Relaxed surfaces of Al8SrNa7NO15 (P1)

Miller indices refer to the conventional cell with roughly a = 7.6 Å, b = 7.1 Å, c = 7.6 Å, alpha = 90.0°, beta = 92.0°, gamma = 90.0°. A slab's termination, or an adsorbate's site, needn't be the most stable one. Unless it was free, the lattice is the bulk crystal's, which may come from another functional.

A (-111) slab (24 Al, 3 N, 21 Na, 45 O and 3 Sr atoms), relaxed in r2SCAN with the first 34 atoms held:
96
Lattice="10.399 0 0 5.1897 9.0245 0 0 0 28.3566" pbc="T T F"
Na 6.021 3.238 12.008
Na 13.693 7.968 12.042
O 7.314 0.889 12.441
Al 5.664 0.266 12.521
Al 3.022 4.778 12.539
O 4.722 5.239 12.58
O 4.567 1.618 12.771
O 12.467 6.202 12.905
O 7.306 6.259 12.909
Al 0.791 0.409 13.026
Al 8.584 4.988 13.016
O 9.994 1.731 13.145
O 7.731 3.487 13.469
O 5.155 7.952 13.523
Al 8.274 1.829 13.578
Al 5.709 6.275 13.641
O 2.771 3.546 13.765
O 10.634 8.177 13.842
Al 3.47 1.941 14.095
O 2.074 0.834 14.192
N 9.859 5.362 14.235
Al 11.229 6.53 14.156
Na 8.466 7.611 14.588
Sr 11.019 3.294 14.79
Na 13.928 8.014 15.206
O 8.052 1.288 15.26
Na 6.228 3.425 15.296
O 5.547 5.684 15.285
O 4.306 2.027 15.635
Na 5.88 0.311 15.717
Na 3.409 4.836 15.68
O 12.154 6.574 15.708
Na 1.115 0.392 16.315
Na 8.788 5.123 16.349
Na 10.84 6.224 7.652
O 12.237 3.867 8.111
O 9.741 8.167 8.172
O 9.494 4.481 8.396
O 1.763 0.116 8.622
Al 10.724 3.32 8.586
Al 8.12 7.951 8.593
O 7.117 0.231 8.745
O 4.52 4.728 8.942
Al 5.521 3.373 9.082
O 12.58 6.42 9.116
Al 13.349 7.96 9.101
Al 5.466 0.181 9.271
O 4.888 1.843 9.311
Al 2.788 4.767 9.257
O 7.792 6.493 9.416
O 10.38 2.074 9.665
Al 8.423 4.87 9.722
O 7.013 3.78 9.802
Al 0.567 0.409 9.871
N 14.807 8.25 9.982
Na 8.196 1.616 10.321
Sr 5.675 6.289 10.575
Na 3.187 1.858 10.889
O 2.516 4.193 10.915
O 10.44 8.565 10.919
Na 11.079 6.294 11.091
O 9.203 4.87 11.277
O 1.495 0.344 11.397
Na 10.802 3.235 11.642
Na 8.416 7.816 11.733
O 7.61 7.103 16.635
Al 8.454 1.954 16.878
O 10.169 2.408 16.876
Al 5.973 6.464 16.854
O 4.837 7.8 17.026
O 2.377 3.412 17.067
O 7.452 3.361 17.07
Al 3.667 2.167 17.312
Al 11.485 6.592 17.374
O 10.305 7.934 17.429
O 2.862 0.646 17.679
O 10.654 5.087 17.789
Al 8.561 7.991 17.875
O 8.085 0.677 18.017
Al 11.228 3.406 17.972
O 5.793 5.349 18.182
O 12.822 6.983 18.448
Al 14.159 8.174 18.41
Al 6.409 3.666 18.535
N 4.883 2.576 18.61
Na 3.592 4.995 18.624
Sr 5.998 0.437 19.2
Na 1.351 0.43 19.424
O 8.28 7.512 19.504
O 11.378 2.741 19.553
Na 8.993 5.259 19.592
O 7.519 3.522 19.865
O 15.051 8.405 19.855
Na 9.214 1.935 19.989
Na 6.22 6.698 20.029
Na 3.09 2.562 20.191

A (-111) slab (24 Al, 3 N, 21 Na, 45 O and 3 Sr atoms), relaxed in r2SCAN with the first 32 atoms held:
96
Lattice="10.399 0 0 5.1897 9.0245 0 0 0 27.7241" pbc="T T F"
Na 6.021 3.238 12.008
Na 13.693 7.968 12.042
O 7.314 0.889 12.441
Al 5.664 0.266 12.521
Al 3.022 4.778 12.539
O 4.722 5.239 12.58
O 4.567 1.618 12.771
O 12.467 6.202 12.905
O 7.306 6.259 12.909
Al 0.791 0.409 13.026
Al 8.584 4.988 13.016
O 9.994 1.731 13.145
O 7.731 3.487 13.469
O 5.155 7.952 13.523
Al 8.274 1.829 13.578
Al 5.709 6.275 13.641
O 2.771 3.546 13.765
O 10.634 8.177 13.842
Al 3.47 1.941 14.095
O 2.074 0.834 14.192
N 9.859 5.362 14.235
Al 11.229 6.53 14.156
Na 8.466 7.611 14.588
Sr 11.019 3.294 14.79
Na 13.928 8.014 15.206
O 8.052 1.288 15.26
Na 6.228 3.425 15.296
O 5.547 5.684 15.285
O 4.306 2.027 15.635
Na 5.88 0.311 15.717
Na 3.409 4.836 15.68
O 12.154 6.574 15.708
Na 3.232 1.796 7.624
Na 10.806 6.401 7.639
O 9.675 8.333 8.115
O 12.368 3.617 8.173
O 9.658 4.606 8.474
O 1.811 0.217 8.606
Al 10.764 3.335 8.645
Al 8.108 7.972 8.641
O 7.123 0.146 8.765
Al 5.697 3.382 8.788
O 4.56 4.682 8.997
O 12.601 6.341 9.021
Al 13.383 7.885 9.075
Al 5.478 0.229 9.284
O 4.907 1.896 9.271
Al 2.846 4.711 9.266
O 7.841 6.53 9.472
O 10.332 2.061 9.657
Al 8.468 4.883 9.744
O 7.071 3.801 9.802
Al 0.556 0.408 9.875
N 14.857 8.183 9.935
Na 8.149 1.632 10.286
Sr 5.694 6.185 10.565
Na 3.235 1.91 10.949
O 2.474 4.2 10.924
O 10.422 8.577 10.909
Na 11.094 6.269 11.08
O 9.231 4.882 11.302
O 1.497 0.374 11.387
Na 10.788 3.228 11.661
Na 8.41 7.817 11.752
Na 1.085 0.398 16.515
Na 8.817 5.171 16.478
O 7.564 7.118 16.704
Al 8.486 1.94 16.879
O 10.201 2.397 16.853
Al 5.925 6.461 16.857
O 4.778 7.781 17.003
O 7.537 3.398 17.065
O 2.429 3.401 17.192
Al 3.679 2.131 17.324
O 10.299 7.924 17.341
Al 11.508 6.609 17.36
O 10.698 5.105 17.745
O 2.901 0.636 17.792
Al 8.586 7.965 17.905
Al 11.212 3.423 17.988
O 8.104 0.713 18.074
O 5.727 5.33 18.176
N 5.157 2.444 18.369
Al 14.192 8.202 18.426
Al 6.495 3.724 18.484
O 12.786 7.064 18.504
Na 3.488 4.912 18.869
Sr 5.941 0.221 19.223
O 8.562 7.439 19.541
O 11.102 2.895 19.599
Na 1.512 0.766 19.726
Na 9.304 5.175 19.745
O 15.211 8.448 19.792
O 7.531 3.679 19.873
Na 9.131 1.934 19.995
Na 6.409 6.737 19.969

A (10-1) slab (16 Al, 2 N, 14 Na, 30 O and 2 Sr atoms), relaxed in r2SCAN with the first 32 atoms held:
64
Lattice="7.1213 0 0 -0.0175 10.4201 0 0 0 25.0523" pbc="T T F"
O 2.317 2.143 10.428
O 2.316 7.504 10.465
Na 2.74 10.267 10.746
Na 2.729 5.171 10.842
Al 6.252 0.017 10.854
Al 6.276 5.168 10.865
O 6.643 6.912 10.997
O 6.56 1.757 11.225
O 0.615 4.3 11.35
O 0.575 9.566 11.394
Na 4.368 2.48 11.489
Al 0.976 2.572 11.473
Na 4.479 7.747 11.534
Al 0.93 7.859 11.523
O 4.83 4.813 11.808
O 4.828 10.021 11.905
O 1.427 2.169 13.148
O 1.278 7.525 13.216
Na 0.995 5.245 13.5
Al 4.546 5.237 13.542
Na 0.969 10.205 13.529
O 4.107 6.961 13.605
Al 4.506 10.363 13.595
O 4.165 1.682 13.739
O 3.067 4.332 13.988
Sr 6.367 2.543 14.125
Al 2.758 2.622 14.211
Al 2.713 7.813 14.206
O 3.079 9.533 14.172
Na 6.279 7.558 14.318
N 6.004 4.913 14.55
O 5.969 10.105 14.584
Na 1.018 4.863 7.724
Na 0.98 0.253 7.81
O 1.099 2.497 7.825
O 1.324 7.176 7.758
O 4.003 1.767 8.201
O 4.166 6.931 8.347
Al 4.38 0.126 8.449
O 2.973 9.52 8.511
Al 4.39 5.27 8.564
Al 2.544 2.614 8.721
O 3.035 4.327 8.746
Al 2.622 7.774 8.7
Sr 6.433 7.755 8.656
Na 6.242 2.408 8.787
O 5.958 4.878 9.104
N 5.966 10.143 9.051
O 2.36 2.277 15.928
O 2.367 7.395 15.918
Na 2.853 5.112 16.313
Na 2.847 10.359 16.348
Al 6.191 5.217 16.356
Al 6.215 10.384 16.358
O 6.671 1.73 16.485
O 6.625 6.973 16.573
Al 0.88 7.928 16.575
Al 0.896 2.756 16.678
O 0.668 9.601 16.702
O 0.627 4.392 16.906
O 4.801 4.859 17.311
O 4.818 10.019 17.251
Na 4.693 2.619 17.446
Na 4.614 7.703 17.376

A (111) slab (24 Al, 3 N, 21 Na, 45 O and 3 Sr atoms), relaxed in r2SCAN with the first 36 atoms held:
96
Lattice="10.329 0 0 4.6523 9.3003 0 0 0 27.9757" pbc="T T F"
Sr 8.319 1.699 11.799
Na 2.881 2.187 11.755
Na 5.735 6.279 11.908
Na 10.364 6.946 11.859
O 12.31 4.116 12.634
O 7.053 4.322 12.562
O 9.384 8.928 12.615
Al 13.227 7.802 12.728
O 14.389 9.143 12.663
Al 5.723 3.202 12.812
Al 10.611 3.739 12.81
Al 7.681 8.396 12.76
O 3.72 6.318 13.194
O 2.133 0.577 13.28
O 9.672 5.143 13.285
O 6.501 1.71 13.395
Al 5.923 0.098 13.81
Al 3.116 4.774 13.804
Al 7.946 5.305 13.787
O 11.899 8.217 13.839
Al 0.469 0.65 13.853
O 10.262 2.352 13.877
N 7.379 7.014 13.878
O 4.471 3.648 13.957
Na 3.458 1.764 14.89
Na 10.862 6.308 14.915
Na 5.214 6.9 14.864
Na 8.205 2.31 15.055
O 12.605 4.949 15.319
O 5.186 0.186 15.402
O 7.671 4.489 15.35
O 4.816 9.18 15.414
Sr 8.102 7.95 16.007
Na 12.993 8.438 15.963
Na 11.195 3.23 16.116
Na 5.495 3.897 16.068
Na 6.024 0.219 7.819
O 11.795 7.595 8.322
O 4.598 2.797 8.416
O 9.797 2.812 8.372
O 6.891 7.164 8.395
Al 8.231 2.362 8.827
Al 3.408 1.707 8.881
O 4 0.11 8.987
Al 10.895 6.362 9.026
Al 5.358 6.812 8.983
O 4.234 8.042 9.237
O 7.207 3.643 9.321
O 11.56 4.862 9.389
N 7.71 0.832 9.53
Al 8.015 7.842 9.519
Al 12.871 8.394 9.503
Al 10.941 3.246 9.585
O 1.946 2.068 9.668
Al 5.5 3.669 9.651
O 5.009 5.361 9.823
O 9.409 6.771 9.768
Na 0.767 0.178 10.585
Na 5.56 0.567 10.71
Na 8.376 4.924 10.71
Na 2.923 5.33 10.817
O 12.476 7.618 11.108
O 7.166 8.025 11.059
O 5.053 2.856 11.191
O 10.106 3.192 11.169
O 4.559 5.856 16.74
O 2.226 1.202 16.807
Al 8.357 4.731 16.911
Al 2.861 5.36 16.924
O 9.531 6.04 16.861
Al 0.881 0.098 17.036
Al 5.69 0.611 17.107
O 7.378 1.078 17.134
O 9.214 3.212 17.154
O 12.27 6.831 17.457
O 4.759 1.994 17.659
O 6.25 7.886 17.672
N 2.505 3.966 17.988
O 9.939 8.46 18.041
O 9.946 0.577 18.143
Al 8.679 1.81 18.088
Al 3.017 2.242 18.106
O 7.037 5.089 18.086
Al 5.632 6.245 18.104
Al 10.598 6.793 18.097
Na 10.671 3.693 18.792
Na 13.675 7.973 18.835
Na 6.232 3.032 19.071
Na 7.998 8.893 19.233
O 10.594 5.853 19.586
O 4.649 6.231 19.554
O 2.517 1.631 19.682
O 8.525 2.486 19.689
Na 8.518 4.842 19.945
Sr 2.673 5.04 20.049
Na 10.726 1.207 20.177

A (11-1) slab (24 Al, 3 N, 21 Na, 45 O and 3 Sr atoms), relaxed in r2SCAN with the first 32 atoms held:
96
Lattice="10.329 0 0 -5.0856 9.0048 0 0 0 27.9878" pbc="T T F"
Na -1.411 3.99 12.046
Na 1.124 8.477 12.155
O 7.593 2.062 12.583
Al 5.929 2.623 12.719
O -0.066 6.54 12.664
Al -1.792 7.066 12.691
O 4.868 1.224 13.05
O -0.137 1.103 13.234
Al 1.054 2.388 13.22
O -2.685 5.572 13.174
Al 3.707 6.894 13.193
O 2.572 5.565 13.393
O 2.867 8.371 13.568
O 0.317 3.907 13.703
Al 8.489 1.05 13.783
Al 0.873 5.596 13.807
O 5.623 3.809 13.994
O -2.067 8.237 14.009
Al 3.705 0.808 14.327
O 2.378 1.994 14.334
Al 6.314 5.408 14.31
O 5.062 6.636 14.3
Na -4.243 8.697 14.818
Na 3.472 4.058 14.883
Sr -1.419 3.926 15.355
N 8.187 1.603 15.472
O 0.524 6.101 15.483
Na 1.457 8.506 15.458
O 4.528 0.716 15.88
Na 6.021 2.484 15.929
O 7.092 5.422 15.911
Na -1.533 7.187 15.942
Na 3.52 0.979 7.63
Na 6.407 5.627 7.728
O 5.123 3.695 8.3
O -2.436 8.094 8.341
Al -1.46 3.807 8.86
Al 3.543 3.982 8.863
O 2.56 2.593 8.994
O 5.349 7.074 9.091
O 5.413 0.956 9.19
O 7.704 2.583 9.209
O -2.17 5.351 9.192
Al 1.168 8.464 9.17
O 0.151 7.132 9.331
Al 6.012 2.636 9.424
Al -1.578 6.981 9.445
Al -3.732 8.213 9.525
O 3.03 5.395 9.624
O 2.7 8.252 9.853
O 0.702 0.734 10.015
O -0.149 3.566 9.986
Al 3.859 6.922 9.969
Al 1.134 2.418 10.06
Na 8.774 1.174 10.677
Na 0.949 5.501 10.677
Sr 3.583 1.042 11.002
O 5.391 3.128 11.042
Na 6.42 5.534 11.013
N -2.448 7.641 10.984
O 1.87 2.644 11.646
O 4.421 6.759 11.606
Na 3.543 4.302 11.895
Na -4.383 8.373 12.209
Na 4.104 6.783 16.614
Na 1.415 2.233 16.685
O 0.164 0.286 16.923
O 2.774 4.818 16.893
Al 8.773 0.847 17.023
Al 1.105 5.403 17.058
O 0.068 3.981 17.237
O 2.734 8.384 17.32
Al 4.01 0.676 17.616
O 5.426 3.903 17.596
Al 6.603 5.213 17.626
O -2.297 8.412 17.689
O 3.233 2.197 18.028
Al 3.727 3.897 18.124
O 5.81 6.691 18.122
Al -4.003 8.407 18.175
O 8.529 2.051 18.301
O 0.832 6.535 18.362
O -2.286 4.839 18.535
O 5.405 0.311 18.586
Al -1 3.599 18.65
Al 1.637 8.119 18.687
Na 6.381 2.323 19.043
Na -1.323 6.876 19.087
N 3.509 4.605 19.816
O -4.355 8.897 19.8
Na 1.735 2.047 19.923
O -0.074 3.439 20.091
Na 9.212 1.113 20.247
Sr 4.52 6.893 20.241
O 2.573 8.119 20.152
Na 1.301 5.219 20.278
